Relaxed crystal structures

Zr(SeO3)F2 (Pnma), relaxed in r2SCAN:
{"group": "Pnma", "cell": {"a": 6.699, "b": 6.683, "c": 10.828}, "sites": [["Zr", "4c", 0.9757, 0.25, 0.3044], ["Se", "4c", 0.1322, 0.25, 0.6146], ["F", "4c", 0.282, 0.25, 0.3541], ["F", "4c", 0.6626, 0.25, 0.3512], ["O", "4c", 0.9656, 0.25, 0.4966], ["O", "8d", 0.0398, 0.4426, 0.6998]]}

MgZrTa2O8 (C2/c), relaxed in r2SCAN:
{"group": "C2/c", "cell": {"a": 9.6, "b": 11.322, "c": 5.081, "beta": 91.64}, "sites": [["Mg", "4e", 0, 0.3304, 0.25], ["Zr", "4e", 0, 0.8487, 0.25], ["Ta", "8f", 0.2633, 0.0901, 0.2379], ["O", "8f", 0.8602, 0.0519, 0.9554], ["O", "8f", 0.8598, 0.5542, 0.9181], ["O", "8f", 0.879, 0.1897, 0.4143], ["O", "8f", 0.8854, 0.6963, 0.4028]]}

MgZrTa2O8 (C2/c), relaxed in PBEsol:
{"group": "C2/c", "cell": {"a": 9.604, "b": 11.26, "c": 5.07, "beta": 91.8}, "sites": [["Mg", "4e", 0, 0.3299, 0.25], ["Zr", "4e", 0, 0.8513, 0.25], ["Ta", "8f", 0.2636, 0.0907, 0.2363], ["O", "8f", 0.8609, 0.0509, 0.9604], ["O", "8f", 0.8598, 0.5538, 0.9162], ["O", "8f", 0.8794, 0.1903, 0.4166], ["O", "8f", 0.8855, 0.6979, 0.4013]]}

ZrGeO4 (I41/amd), relaxed in PBEsol:
{"group": "I4_1/amd", "origin": 2, "cell": {"a": 6.707, "c": 6.263}, "sites": [["Zr", "4a", 0, 0.75, 0.125], ["Ge", "4b", 0, 0.25, 0.375], ["O", "16h", 0, 0.0628, 0.18]]}

Zr(SeO3)F2 (Pnma), relaxed in r2SCAN:
{"group": "Pnma", "cell": {"a": 6.786, "b": 6.666, "c": 8.818}, "sites": [["Zr", "4c", 0.1969, 0.25, 0.3187], ["Se", "4c", 0.3782, 0.25, 0.6871], ["F", "4c", 0.5051, 0.25, 0.3794], ["F", "4c", 0.8917, 0.25, 0.3728], ["O", "4c", 0.1946, 0.25, 0.5548], ["O", "8d", 0.2991, 0.4446, 0.7963]]}

Zr(SO4)(SeO3) (P3), relaxed in PBEsol:
{"group": "P3", "cell": {"a": 5.244, "c": 6.868}, "sites": [["Zr", "1a", 0, 0, 0], ["Se", "1b", "1/3", "2/3", 0.2809], ["S", "1c", "2/3", "1/3", 0.7372], ["O", "1c", "2/3", "1/3", 0.5276], ["O", "3d", 0.268, 0.3527, 0.1655], ["O", "3d", 0.751, 0.6316, 0.8172]]}

Zr(SO4)2 (P-3m1), relaxed in PBEsol:
{"group": "P-3m1", "cell": {"a": 5.34, "c": 6.156}, "sites": [["Zr", "1a", 0, 0, 0], ["S", "2d", "1/3", "2/3", 0.2836], ["O", "2d", "1/3", "2/3", 0.5151], ["O", "6i", 0.1836, 0.8164, 0.1891]]}

Zr(SO4)2 (P-3m1), relaxed in r2SCAN:
{"group": "P-3m1", "cell": {"a": 5.343, "c": 5.967}, "sites": [["Zr", "1a", 0, 0, 0], ["S", "2d", "1/3", "2/3", 0.2917], ["O", "2d", "1/3", "2/3", 0.5294], ["O", "6i", 0.1843, 0.8157, 0.1954]]}

Zr(SO4)2 (Pnma), no spin, relaxed in r2SCAN:
{"group": "Pnma", "cell": {"a": 8.628, "b": 5.471, "c": 10.974}, "sites": [["Zr", "4c", 0.2552, 0.25, 0.1038], ["S", "4c", 0.4989, 0.75, 0.1553], ["S", "4c", 0.1469, 0.75, 0.9075], ["O", "8d", 0.3948, 0.5334, 0.1622], ["O", "8d", 0.1672, 0.5297, 0.9825], ["O", "4c", 0.6081, 0.75, 0.253], ["O", "4c", 0.5693, 0.75, 0.0325], ["O", "4c", 0.9879, 0.75, 0.8572], ["O", "4c", 0.2613, 0.75, 0.8081]]}
